Relaxed surfaces of ZrY5N6 (P63/mmc)

Miller indices refer to the conventional cell with roughly a = 3.4 Å, c = 33.6 Å. A slab's termination, or an adsorbate's site, needn't be the most stable one. Unless it was free, the lattice is the bulk crystal's, which may come from another functional.

A (10-18) slab (60 N, 50 Y and 10 Zr atoms, net moment 0.9 μB), relaxed in r2SCAN:
120
Lattice="3.4035 0 0 0 41.2543 0 0 0 26.6539" pbc="T T F"
Y 0 26.08 7.758
N 1.702 31.604 7.786
Y 0 37.012 7.811
N 1.702 20.757 8.269
Y 1.702 29.613 8.354
Y 1.702 2.028 8.53
N 0 3.611 8.506
Y 1.702 5.455 8.463
N 0 7.107 8.487
Y 1.702 8.904 8.451
N 0 10.581 8.503
Y 1.702 12.346 8.504
N 0 35.054 8.533
N 0 0.03 8.612
N 0 14.037 8.589
Y 1.702 15.735 8.63
N 0 24.227 8.735
Y 0 32.603 8.67
N 0 17.41 8.764
Zr 1.702 39.923 8.754
Zr 1.702 18.981 8.972
N 1.702 26.962 8.952
Y 0 21.927 9.175
N 1.702 37.625 9.276
N 0 29.913 9.864
Y 1.702 35.284 9.99
Y 1.702 24.685 10.197
N 0 19.468 10.509
N 1.702 2.012 10.849
N 1.702 5.439 10.824
Y 0 7.169 10.844
N 1.702 8.874 10.825
Y 0 27.721 10.802
N 1.702 33.064 10.792
Y 0 3.737 10.897
Y 0 10.616 10.859
N 1.702 12.319 10.862
Zr 0 38.124 10.945
N 1.702 39.836 10.913
Y 0 0.315 10.996
Y 0 14.039 10.968
N 1.702 15.753 10.976
N 1.702 22.505 11.099
Zr 0 17.38 11.208
Y 1.702 30.759 11.396
N 0 35.976 11.708
N 0 25.465 11.763
Y 1.702 20.33 11.949
N 1.702 28.358 12.32
Y 0 33.574 12.26
N 1.702 17.903 12.656
Y 0 23.147 12.677
N 0 31.302 13.069
Zr 1.702 36.476 13.209
N 0 0.339 13.349
N 0 3.758 13.333
Y 1.702 5.466 13.324
N 0 7.175 13.315
Y 1.702 8.891 13.268
N 0 10.593 13.299
Y 1.702 12.348 13.321
Y 1.702 26.094 13.324
N 0 38.173 13.277
Y 1.702 39.839 13.327
Y 1.702 2.042 13.38
N 0 14.014 13.37
Zr 1.702 15.711 13.438
N 0 20.885 13.578
Y 0 29.041 13.971
N 1.702 34.284 13.991
N 1.702 23.829 14.328
Y 0 18.614 14.387
Y 1.702 31.857 14.699
N 0 16.211 14.94
N 0 26.722 14.885
Y 1.702 21.428 15.251
Zr 0 34.806 15.439
N 1.702 29.683 15.549
Y 0 10.618 15.652
N 1.702 12.351 15.735
Zr 0 14.063 15.703
N 1.702 36.434 15.672
Y 0 38.148 15.68
Y 0 0.317 15.788
N 1.702 2.059 15.823
Y 0 3.764 15.804
N 1.702 5.494 15.824
Y 0 7.196 15.751
N 1.702 8.92 15.799
Y 0 24.466 15.846
N 1.702 39.868 15.786
N 1.702 19.123 15.855
N 0 32.719 16.139
Y 1.702 27.503 16.45
Y 1.702 16.903 16.658
N 0 22.274 16.784
N 1.702 14.562 17.372
Y 0 30.26 17.473
N 1.702 25.225 17.695
Zr 1.702 33.206 17.676
Zr 1.702 12.264 17.894
N 0 27.96 17.913
N 0 34.777 17.884
N 0 10.903 18.036
Y 0 19.584 17.978
Y 1.702 36.452 18.017
N 0 0.352 18.145
N 0 7.322 18.142
Y 1.702 8.905 18.118
N 0 17.133 18.114
N 0 38.15 18.059
Y 1.702 39.841 18.144
Y 1.702 2.029 18.197
N 0 3.826 18.161
Y 1.702 5.478 18.185
Y 1.702 22.574 18.294
N 1.702 31.43 18.379
Y 0 15.175 18.837
N 1.702 20.583 18.861
Y 0 26.107 18.889

A (0001) slab (24 N, 20 Y and 4 Zr atoms, net moment 0.7 μB), relaxed in r2SCAN:
48
Lattice="3.4035 0 0 0 5.895 0 0 0 49.151" pbc="T T F"
Zr 0 0.281 7.971
N 1.702 5.217 8.833
N 0 1.779 9.179
Y 0 3.855 10.33
Y 1.702 0.985 10.577
N 1.702 3 11.731
N 0 5.839 11.874
Y 0 1.951 13.338
Y 1.702 4.881 13.273
N 1.702 0.984 14.653
N 0 3.895 14.682
Y 0 5.871 16.147
Y 1.702 2.932 16.152
N 0 1.941 17.53
N 1.702 4.899 17.517
Y 1.702 0.964 18.988
Y 0 3.91 18.993
N 1.702 2.93 20.376
N 0 5.874 20.379
Y 0 1.945 21.823
Y 1.702 4.894 21.824
N 1.702 0.963 23.221
N 0 3.91 23.222
Zr 1.702 2.928 24.575
Zr 0 5.876 24.576
N 1.702 0.963 25.929
N 0 3.911 25.93
Y 0 1.946 27.327
Y 1.702 4.893 27.328
N 1.702 2.927 28.772
N 0 5.878 28.775
Y 1.702 0.963 30.158
Y 0 3.911 30.163
N 0 1.952 31.634
N 1.702 4.889 31.621
Y 1.702 2.924 33.004
Y 0 5.88 32.999
N 1.702 0.948 34.469
N 0 3.932 34.498
Y 1.702 4.898 35.813
Y 0 1.933 35.878
N 1.702 2.891 37.277
N 0 0.052 37.42
Y 0 3.932 38.574
Y 1.702 0.908 38.821
N 1.702 4.727 39.972
N 0 2.269 40.318
Zr 1.702 3.229 41.18

A (11-22) slab (84 N, 70 Y and 14 Zr atoms, net moment 2.4 μB), relaxed in r2SCAN:
168
Lattice="5.895 0 0 0 34.0217 0 0 0 27.1525" pbc="T T F"
Y 0.285 0.023 7.703
N 0.74 18.594 7.841
Y 4.849 19.749 7.856
N 2 1.331 7.958
Y 3.87 2.794 7.98
N 3.013 21.371 8.191
N 5.752 4.231 8.256
Y 1.68 5.671 8.319
Y 1.205 22.693 8.271
Zr 5.12 8.368 8.747
N 3.597 6.991 8.75
Y 1.683 11.108 8.834
N 5.213 24.08 8.761
Zr 3.678 25.433 8.789
Y 1.24 28.186 8.904
N 3.604 9.709 9.015
N 5.771 12.491 9.04
Y 3.854 13.987 9.042
Y 0.215 16.933 9.073
N 5.227 26.79 9.06
Y 4.882 30.997 9.126
N 3.052 29.589 9.16
N 0.903 32.607 9.206
N 4.89 1.233 9.26
N 2.053 15.349 9.271
Y 2.017 19.642 9.307
N 4.087 18.37 9.435
Y 2.923 33.907 9.427
Y 0.901 2.674 9.561
N 2.806 4.048 9.601
N 0.145 21.145 9.614
Y 4.088 22.406 9.836
Y 4.72 5.391 9.913
N 0.743 6.843 10.031
N 2.19 23.922 10.005
Zr 0.288 25.273 10.242
Zr 2.647 8.225 10.253
N 0.746 9.61 10.292
N 2.196 26.679 10.328
Y 4.73 11.078 10.449
N 2.801 12.423 10.428
Y 0.91 13.878 10.549
Y 4.104 28.115 10.53
N 0.14 29.495 10.471
N 4.841 15.184 10.716
Y 3.027 16.712 10.749
Y 2.03 30.879 10.725
N 4.006 32.222 10.81
N 1.039 18.04 11.054
Y 0.014 33.663 11.103
N 1.974 1.03 11.191
Y 5.014 19.472 11.191
Y 3.84 2.472 11.409
N 5.763 3.85 11.501
N 3.087 20.92 11.486
Y 1.176 22.294 11.564
Y 1.757 5.311 11.665
N 3.684 6.702 11.846
Zr 5.563 8.066 11.923
N 5.144 23.759 11.852
Zr 3.295 25.091 11.923
N 3.685 9.415 12.107
N 5.145 26.449 12.148
Y 1.76 10.841 12.165
N 5.759 12.257 12.336
Y 1.183 27.873 12.251
Y 3.843 13.713 12.372
N 3.065 29.319 12.386
N 1.938 15.086 12.585
Y 0.047 16.507 12.567
Y 4.994 30.723 12.553
N 1.002 32.144 12.639
N 4.028 17.919 12.832
N 4.842 0.926 12.897
Y 2.074 19.311 12.888
Y 2.938 33.512 12.865
Y 0.889 2.299 13.084
N 0.158 20.73 13.129
N 2.813 3.709 13.163
Y 4.104 22.102 13.24
Y 4.734 5.111 13.322
N 0.773 6.542 13.449
N 2.164 23.558 13.416
Zr 2.769 7.91 13.576
Zr 0.188 24.92 13.576
N 0.773 9.277 13.704
N 2.164 26.283 13.736
Y 4.734 10.708 13.83
Y 4.104 27.739 13.912
N 2.813 12.11 13.989
N 0.158 29.11 14.024
Y 0.889 13.52 14.069
N 4.842 14.893 14.255
Y 2.938 16.329 14.287
Y 2.074 30.529 14.264
N 4.028 31.922 14.32
N 1.002 17.697 14.514
N 1.938 0.733 14.567
Y 4.994 19.118 14.599
Y 0.047 33.333 14.586
Y 3.843 2.106 14.781
N 5.759 3.563 14.816
N 3.065 20.522 14.767
Y 1.183 21.968 14.902
Y 1.76 4.978 14.988
N 3.685 6.404 15.045
N 5.145 23.391 15.004
Zr 5.563 7.753 15.23
Zr 3.295 24.75 15.229
N 3.684 9.117 15.306
N 5.144 26.082 15.301
Y 1.757 10.508 15.488
Y 1.176 27.547 15.589
N 5.763 11.969 15.651
Y 3.84 13.347 15.743
N 3.087 28.921 15.666
N 1.974 14.789 15.962
Y 0.014 16.178 16.049
Y 5.014 30.369 15.962
N 1.039 31.8 16.098
N 4.006 17.619 16.342
N 4.841 0.635 16.436
Y 2.03 18.962 16.427
Y 3.027 33.129 16.403
Y 0.91 1.941 16.604
Y 4.104 21.726 16.623
N 2.801 3.396 16.725
Y 4.73 4.742 16.704
N 0.14 20.345 16.682
N 2.196 23.162 16.825
N 0.746 6.209 16.86
Zr 2.647 7.594 16.899
Zr 0.288 24.568 16.91
N 0.743 8.976 17.122
N 2.19 25.919 17.147
Y 4.72 10.428 17.239
Y 4.088 27.435 17.317
N 0.145 28.695 17.539
N 2.806 11.772 17.551
Y 0.901 13.145 17.592
Y 2.923 15.934 17.725
N 4.087 31.471 17.718
Y 2.017 30.199 17.845
N 2.053 0.47 17.882
N 4.89 14.586 17.892
N 0.903 17.234 17.947
Y 4.882 18.844 18.026
N 3.052 20.252 17.993
Y 3.854 1.832 18.11
N 5.771 3.328 18.113
N 3.604 6.11 18.137
N 5.227 23.051 18.092
Y 0.215 32.907 18.08
Y 1.24 21.655 18.249
Y 1.683 4.711 18.318
Zr 5.12 7.451 18.405
N 3.597 8.828 18.402
Zr 3.678 24.408 18.364
N 5.213 25.76 18.391
Y 1.68 10.148 18.833
N 5.752 11.588 18.897
Y 1.205 27.148 18.881
N 3.013 28.47 18.961
Y 3.87 13.025 19.172
N 2 14.488 19.195
Y 4.849 30.092 19.296
N 0.74 31.247 19.311
Y 0.285 15.796 19.45

A (10-13) slab (48 N, 40 Y and 8 Zr atoms, net moment 3.4 μB), relaxed in r2SCAN with the first 59 atoms held:
96
Lattice="3.4035 0 0 1.7017 34.9869 0 0 0 31.4668" pbc="T T F"
N 3.403 19.023 12.295
Y 3.403 11.636 12.397
Y 1.702 32.007 12.641
Y 1.702 17.392 12.885
Y 3.403 29.005 12.872
N 1.702 10.004 12.986
Y 1.702 26.008 13.105
Zr 3.403 23.074 13.354
N 1.702 4.149 13.487
N 3.403 15.769 13.476
Y 3.403 8.391 13.58
N 3.403 1.157 13.721
N 1.702 21.518 13.963
N 3.403 33.138 13.952
Y 1.702 14.141 14.067
N 1.702 6.764 14.171
N 1.702 30.131 14.182
N 3.403 27.125 14.412
Y 3.403 19.892 14.553
N 1.702 24.134 14.646
N 3.403 12.514 14.657
Zr 3.403 5.208 14.78
Y 1.702 2.274 15.029
N 1.702 18.278 15.147
Y 1.702 10.891 15.248
Y 1.702 34.264 15.261
Y 3.403 31.262 15.493
Y 3.403 16.647 15.737
Y 1.702 28.26 15.724
N 3.403 9.259 15.838
Y 3.403 25.263 15.956
Zr 1.702 22.329 16.205
N 3.403 3.404 16.339
N 1.702 15.024 16.328
Y 1.702 7.646 16.432
N 1.702 0.412 16.573
N 3.403 20.773 16.814
N 1.702 32.393 16.803
Y 3.403 13.396 16.918
N 3.403 6.019 17.022
N 3.403 29.386 17.033
N 1.702 26.38 17.264
Y 1.702 19.147 17.405
N 1.702 11.769 17.509
N 3.403 23.389 17.498
Zr 1.702 4.463 17.631
Y 3.403 1.529 17.88
N 3.403 17.533 17.999
Y 3.403 10.146 18.1
Y 3.403 33.519 18.113
Y 1.702 30.517 18.344
Y 1.702 15.902 18.588
Y 3.403 27.515 18.576
N 1.702 8.514 18.69
Y 1.702 24.518 18.808
N 1.702 2.659 19.191
N 3.403 14.279 19.18
Y 3.403 6.901 19.284
N 1.702 34.654 19.425
Zr 3.403 24.34 8.092
N 1.702 22.919 8.332
Y 3.403 21.29 8.96
N 1.702 25.533 9.03
N 1.702 19.754 9.513
Y 3.403 18.127 10.07
Y 1.702 29.845 10.121
Y 3.403 26.659 10.23
Zr 1.702 23.764 10.622
N 1.702 16.547 10.689
N 3.403 22.201 11.146
Y 3.403 14.904 11.238
N 3.403 30.798 11.273
N 1.702 27.984 11.419
Y 1.702 20.624 11.745
N 3.403 24.919 11.833
N 1.702 13.302 11.865
N 3.403 25.546 19.708
Y 1.702 12.648 19.764
N 3.403 31.692 19.762
N 1.702 5.33 19.88
N 1.702 28.897 19.936
N 3.403 10.986 20.305
Zr 3.403 3.745 20.401
Y 1.702 0.846 20.68
Y 1.702 9.408 20.919
Y 1.702 32.79 20.947
Y 3.403 29.754 21.155
N 3.403 7.763 21.498
N 3.403 1.883 22.031
Y 1.702 6.226 22.055
N 3.403 33.934 22.499
N 1.702 31.055 22.628
N 3.403 4.56 22.692
Zr 1.702 3.168 22.973
Y 3.403 0.14 23.542
Y 3.403 31.96 23.742
